Relaxed structures from a DFT study of SiH3SiH2SiH2 adsorbed on Si-terminated tetragonal MoSi2(112) precovered with 12.1 O per nm²

They can include metastable forms and reference structures, such as a clean host or a free molecule. Learned potentials proposed many of the starting structures, and made any amorphous part.

A slab (H7Mo24O15Si63), relaxed in rev-vdW-DF2 with the first 48 atoms held:
109
Lattice="12.8556 0 0 -3.222 9.6417 0 0 0 27.5" pbc="T T F"
Si 3.178 3.18 6
Si 9.606 3.18 6
Si -0.039 6.394 6
Si 6.389 6.394 6
Si 3.172 9.608 6
Si 9.6 9.608 6
Si 5.609 2.397 6.673
Si 12.036 2.397 6.673
Si 2.392 5.611 6.673
Si 8.82 5.611 6.673
Si -0.825 8.825 6.673
Si 5.603 8.825 6.673
Mo 1.581 1.583 7.321
Mo 8.009 1.583 7.321
Mo 4.793 4.797 7.321
Mo 11.22 4.797 7.321
Mo 1.576 8.011 7.321
Mo 8.004 8.011 7.321
Si 3.982 0.769 7.968
Si 10.41 0.769 7.968
Si 0.765 3.983 7.968
Si 7.193 3.983 7.968
Si 3.977 7.197 7.968
Si 10.404 7.197 7.968
Si 3.196 3.199 8.641
Si 9.624 3.199 8.641
Si -0.02 6.413 8.641
Si 6.407 6.413 8.641
Si 3.191 9.627 8.641
Si 9.619 9.627 8.641
Mo 5.597 2.385 9.289
Mo 12.024 2.385 9.289
Mo 2.38 5.599 9.289
Mo 8.808 5.599 9.289
Mo -0.836 8.813 9.289
Mo 5.591 8.813 9.289
Si 1.57 1.571 9.937
Si 7.997 1.571 9.937
Si 4.781 4.785 9.937
Si 11.209 4.785 9.937
Si 1.564 7.999 9.937
Si 7.992 7.999 9.937
Si 4 0.787 10.609
Si 10.428 0.787 10.609
Si 0.784 4.001 10.609
Si 7.212 4.001 10.609
Si 3.995 7.215 10.609
Si 10.423 7.215 10.609
Mo 3.199 3.193 11.189
Mo 9.609 3.192 11.204
Mo -0.023 6.427 11.194
Mo 6.396 6.414 11.185
Mo 3.188 9.624 11.246
Mo 9.62 9.626 11.221
Si 5.59 2.436 11.991
Si 11.998 2.389 12.043
Si 2.426 5.571 12.002
Si 8.78 5.628 11.976
Si 5.592 8.801 12.001
Si -0.813 8.807 12.116
Si 1.682 1.682 12.525
Si -1.536 4.872 12.497
Si 4.872 4.907 12.526
Si 1.638 8.082 12.535
Si 8.076 8.065 12.548
Si 8.104 1.629 12.557
Mo 0.817 3.992 13.109
Mo 7.207 4.019 13.101
Mo 10.405 7.189 13.124
Mo 10.407 0.734 13.183
Mo 4.056 0.806 13.198
Mo 3.959 7.237 13.191
Si 6.199 0.554 14.369
Si -2.859 9.072 14.545
Si 2.221 5.831 14.577
O 12.233 0.785 14.668
O 9.102 4.048 14.662
O 0.507 5.532 14.7
Si 9.972 2.615 14.772
O 5.669 7.04 14.759
Si 5.843 8.785 14.845
O 4.068 8.977 14.757
Si -0.066 2.453 14.937
O 3.946 2.641 14.851
Si 5.597 3.198 14.953
Si 2.397 3.35 15.038
Si 6.594 5.614 14.979
Si 9.477 5.735 14.991
Si -0.875 6.502 14.996
Si -0.219 9.114 14.955
O 6.344 1.774 15.512
O 11.356 2.951 15.649
O -1.687 9.555 15.607
O 8.015 6.116 15.726
O 2.78 4.803 15.777
O 0.061 7.698 15.754
O 1.256 2.537 15.98
O 5.763 4.516 15.98
O 10.835 5.774 16.007
H 8.987 2.234 16.262
Si 6.462 9.076 17.13
H 7.949 8.922 17.211
Si 9.143 1.64 17.699
H 5.806 8.098 18.051
H 7.756 1.78 18.237
H -0.731 2.422 18.47
H 10.612 4.366 18.486
Si 10.766 2.922 18.814
H 10.511 2.701 20.27

A slab (H7Mo24O15Si63), relaxed in rev-vdW-DF2 with the first 48 atoms held:
109
Lattice="12.8556 0 0 -3.222 9.6417 0 0 0 27.5" pbc="T T F"
Si 3.178 3.18 6
Si 9.606 3.18 6
Si -0.039 6.394 6
Si 6.389 6.394 6
Si 3.172 9.608 6
Si 9.6 9.608 6
Si 5.609 2.397 6.673
Si 12.036 2.397 6.673
Si 2.392 5.611 6.673
Si 8.82 5.611 6.673
Si -0.825 8.825 6.673
Si 5.603 8.825 6.673
Mo 1.581 1.583 7.321
Mo 8.009 1.583 7.321
Mo 4.793 4.797 7.321
Mo 11.22 4.797 7.321
Mo 1.576 8.011 7.321
Mo 8.004 8.011 7.321
Si 3.982 0.769 7.968
Si 10.41 0.769 7.968
Si 0.765 3.983 7.968
Si 7.193 3.983 7.968
Si 3.977 7.197 7.968
Si 10.404 7.197 7.968
Si 3.196 3.199 8.641
Si 9.624 3.199 8.641
Si -0.02 6.413 8.641
Si 6.407 6.413 8.641
Si 3.191 9.627 8.641
Si 9.619 9.627 8.641
Mo 5.597 2.385 9.289
Mo 12.024 2.385 9.289
Mo 2.38 5.599 9.289
Mo 8.808 5.599 9.289
Mo -0.836 8.813 9.289
Mo 5.591 8.813 9.289
Si 1.57 1.571 9.937
Si 7.997 1.571 9.937
Si 4.781 4.785 9.937
Si 11.209 4.785 9.937
Si 1.564 7.999 9.937
Si 7.992 7.999 9.937
Si 4 0.787 10.609
Si 10.428 0.787 10.609
Si 0.784 4.001 10.609
Si 7.212 4.001 10.609
Si 3.995 7.215 10.609
Si 10.423 7.215 10.609
Mo 3.2 3.194 11.189
Mo 9.613 3.195 11.218
Mo -0.024 6.426 11.194
Mo 6.395 6.415 11.184
Mo 3.184 9.624 11.239
Mo 9.622 9.624 11.221
Si 5.59 2.434 11.994
Si 12.019 2.381 12.032
Si 2.427 5.572 12.013
Si 8.776 5.628 11.98
Si 5.587 8.804 11.997
Si -0.816 8.803 12.116
Si 8.096 1.627 12.544
Si 1.685 1.682 12.526
Si -1.536 4.872 12.499
Si 4.871 4.908 12.527
Si 1.636 8.082 12.534
Si 8.074 8.062 12.545
Mo 0.82 3.992 13.107
Mo 7.201 4.022 13.107
Mo 10.399 7.187 13.128
Mo 10.403 0.733 13.169
Mo 4.051 0.805 13.2
Mo 3.96 7.242 13.185
Si 6.168 0.563 14.397
Si -2.877 9.075 14.545
Si 10.036 2.701 14.573
Si 2.226 5.857 14.615
O 12.217 0.789 14.672
O 9.049 4.039 14.713
O 0.512 5.545 14.708
O 4.048 8.986 14.723
O 3.942 2.637 14.849
O 5.655 7.061 14.768
Si -0.065 2.452 14.932
Si 5.827 8.814 14.853
Si -0.24 9.113 14.949
Si 5.588 3.209 14.96
Si 2.391 3.345 15.033
Si 6.577 5.633 14.981
Si 9.457 5.743 15.011
Si -0.886 6.497 15.004
O 6.344 1.789 15.521
O 11.335 2.999 15.563
O -1.703 9.568 15.598
O 7.996 6.141 15.73
O 2.779 4.789 15.781
O 0.027 7.704 15.765
O 1.247 2.539 15.98
O 5.74 4.535 15.975
O 10.819 5.78 16.015
H 2.696 7.343 16.324
Si 6.255 9.225 17.145
H 9.064 1.01 17.358
H 7.729 9.12 17.391
Si 2.75 7.791 17.761
H 2.217 9.189 17.792
H 5.541 6.361 18.263
Si 4.993 7.737 18.458
H 1.866 6.9 18.564
H 5.094 8.101 19.907

A slab (H7Mo24O15Si63), relaxed in rev-vdW-DF2 with the first 48 atoms held:
109
Lattice="12.8556 0 0 -3.222 9.6417 0 0 0 27.5" pbc="T T F"
Si 3.178 3.18 6
Si 9.606 3.18 6
Si -0.039 6.394 6
Si 6.389 6.394 6
Si 3.172 9.608 6
Si 9.6 9.608 6
Si 5.609 2.397 6.673
Si 12.036 2.397 6.673
Si 2.392 5.611 6.673
Si 8.82 5.611 6.673
Si -0.825 8.825 6.673
Si 5.603 8.825 6.673
Mo 1.581 1.583 7.321
Mo 8.009 1.583 7.321
Mo 4.793 4.797 7.321
Mo 11.22 4.797 7.321
Mo 1.576 8.011 7.321
Mo 8.004 8.011 7.321
Si 3.982 0.769 7.968
Si 10.41 0.769 7.968
Si 0.765 3.983 7.968
Si 7.193 3.983 7.968
Si 3.977 7.197 7.968
Si 10.404 7.197 7.968
Si 3.196 3.199 8.641
Si 9.624 3.199 8.641
Si -0.02 6.413 8.641
Si 6.407 6.413 8.641
Si 3.191 9.627 8.641
Si 9.619 9.627 8.641
Mo 5.597 2.385 9.289
Mo 12.024 2.385 9.289
Mo 2.38 5.599 9.289
Mo 8.808 5.599 9.289
Mo -0.836 8.813 9.289
Mo 5.591 8.813 9.289
Si 1.57 1.571 9.937
Si 7.997 1.571 9.937
Si 4.781 4.785 9.937
Si 11.209 4.785 9.937
Si 1.564 7.999 9.937
Si 7.992 7.999 9.937
Si 4 0.787 10.609
Si 10.428 0.787 10.609
Si 0.784 4.001 10.609
Si 7.212 4.001 10.609
Si 3.995 7.215 10.609
Si 10.423 7.215 10.609
Mo 3.203 3.202 11.182
Mo 9.614 3.191 11.205
Mo -0.018 6.421 11.19
Mo 6.398 6.417 11.219
Mo 3.188 9.621 11.195
Mo 9.608 9.619 11.208
Si 5.611 2.368 11.98
Si 2.405 5.588 11.99
Si 8.809 5.6 12.001
Si 5.572 8.816 12.009
Si 12.001 2.369 12.062
Si -0.806 8.811 12.131
Si 1.732 1.645 12.494
Si 8.103 1.641 12.547
Si -1.504 4.847 12.489
Si 4.83 4.894 12.5
Si 1.649 8.105 12.552
Si 8.108 8.066 12.565
Mo 0.85 3.947 13.104
Mo 7.175 4.026 13.141
Mo 10.448 7.161 13.116
Mo 10.394 0.725 13.205
Mo 4.115 0.793 13.193
Mo 3.946 7.241 13.186
Si 5.604 2.664 14.513
Si 6.812 5.967 14.529
Si 2.258 5.774 14.559
Si -2.526 9.077 14.607
O 12.448 0.715 14.713
O 9.105 4.022 14.69
O 0.549 5.439 14.688
O 5.66 7.141 14.739
O 3.902 2.482 14.84
Si 9.982 2.587 14.803
O 3.987 8.955 14.809
Si -0.02 2.399 14.947
Si 9.543 5.692 14.944
Si 5.741 8.922 14.891
Si 2.417 3.296 15.034
Si -0.854 6.404 14.978
Si 5.845 0.27 15.078
Si 0.237 9.053 15.345
O 11.39 2.877 15.648
O 8.063 6.235 15.585
O -1.331 9.614 15.621
O 6.407 1.742 15.663
O 2.896 4.745 15.728
O 0.025 7.497 15.831
O 1.273 2.555 16.012
O 10.856 5.664 15.986
H 9.029 2.258 16.302
O 1.588 9.4 16.277
Si 6.32 9.107 17.196
H 7.785 8.823 17.316
Si 9.169 1.703 17.76
H 5.546 8.169 18.068
H 7.806 1.965 18.313
H -0.638 2.262 18.425
H 10.864 4.323 18.47
Si 10.916 2.874 18.806
H 10.687 2.68 20.271
